Relaxed surfaces of Cs3CaH5 (Immm)

Miller indices refer to the conventional cell with roughly a = 6.5 Å, b = 15.0 Å, c = 4.6 Å. A slab's termination, or an adsorbate's site, needn't be the most stable one. Unless it was free, the lattice is the bulk crystal's, which may come from another functional.

A (110) slab (6 Ca, 18 Cs and 30 H atoms), relaxed in r2SCAN+rVV10:
54
Lattice="8.2778 0 0 -2.4211 8.6199 0 0 0 35.0574" pbc="T T F"
Cs 6.556 1.855 8.519
H 0.806 0.407 9.163
H -0.323 4.388 9.181
Cs 0.738 7.171 9.761
Cs 2.133 2.934 9.978
H 5.02 3.56 10.595
H 3.666 8.173 10.551
H -0.563 2.163 11.309
Ca -1.206 4.334 11.317
Ca -2.415 8.597 11.292
H -1.719 6.493 11.431
H 2.124 0.583 11.98
H 0.918 4.92 11.984
Cs 3.757 5.719 12.583
Cs 4.967 1.383 12.713
H 5.07 8.391 13.444
H 6.286 4.097 13.466
Cs 0.838 2.555 14.426
Cs -0.371 6.874 14.401
H 3.657 1.031 15.384
H 2.464 5.339 15.356
Cs 4.984 3.727 16.178
Cs 3.773 8.031 16.171
H 0.767 0.221 16.816
H -0.437 4.523 16.82
Ca 2.883 0.81 17.529
H 2.272 2.965 17.521
Ca 1.672 5.12 17.529
H 1.073 7.274 17.537
H 4.999 1.399 18.241
H 3.781 5.716 18.238
Cs -0.428 2.208 18.886
Cs -1.639 6.512 18.879
H 2.109 0.589 19.673
H 0.88 4.9 19.701
Cs 2.507 7.684 20.631
Cs 3.716 3.365 20.656
H 6.552 1.848 21.614
H 5.337 6.142 21.592
Cs 0.799 0.237 22.344
Cs -0.413 4.521 22.474
H 3.642 1.037 23.078
H 2.426 5.32 23.074
H 5.064 3.746 23.627
Ca 4.551 5.906 23.74
H 3.907 8.076 23.748
Ca 5.76 1.643 23.765
H -0.321 2.066 24.506
H -1.675 6.679 24.462
Cs 1.211 7.305 25.079
Cs 2.607 3.069 25.297
H 4.959 1.213 25.895
H 3.667 5.851 25.876
Cs 5.066 8.384 26.538

A (120) slab (5 Ca, 15 Cs and 25 H atoms), relaxed in r2SCAN+rVV10:
45
Lattice="4.4767 0 0 0 19.9305 0 0 0 26.992" pbc="T T F"
Cs 2.238 17.563 8.155
H 0 19.658 8.336
H 0 4.715 8.639
Cs 2.238 6.961 8.632
H 2.238 10.104 8.647
H 0 12.399 8.592
Cs 2.238 2.316 8.746
Ca 2.238 12.416 8.666
H 2.238 14.667 8.663
Cs 0 10.086 10.648
H 0 7.075 10.842
H 2.238 4.762 10.925
H 2.238 12.279 10.892
H 0 2.488 11.017
Ca 0 4.797 10.962
Cs 0 14.765 10.978
H 2.238 17.285 11.168
Cs 0 19.396 11.381
Cs 2.238 2.561 13.193
H 0 4.752 13.267
Cs 2.238 7.184 13.496
H 2.238 14.844 13.506
H 0 17.149 13.496
Ca 2.238 17.149 13.496
H 2.238 19.454 13.486
H 0 9.616 13.725
Cs 2.238 11.807 13.799
Cs 0 14.902 15.611
H 2.238 17.014 15.824
Ca 0 9.571 16.03
H 0 11.88 15.975
Cs 0 19.534 16.014
H 2.238 2.089 16.1
H 0 7.293 16.15
H 2.238 9.606 16.067
Cs 0 4.282 16.345
Cs 2.238 12.052 18.246
Ca 2.238 1.952 18.326
H 2.238 4.264 18.345
H 2.238 19.632 18.329
H 0 1.969 18.4
Cs 2.238 7.407 18.36
H 0 9.653 18.353
H 0 14.641 18.656
Cs 2.238 16.735 18.837
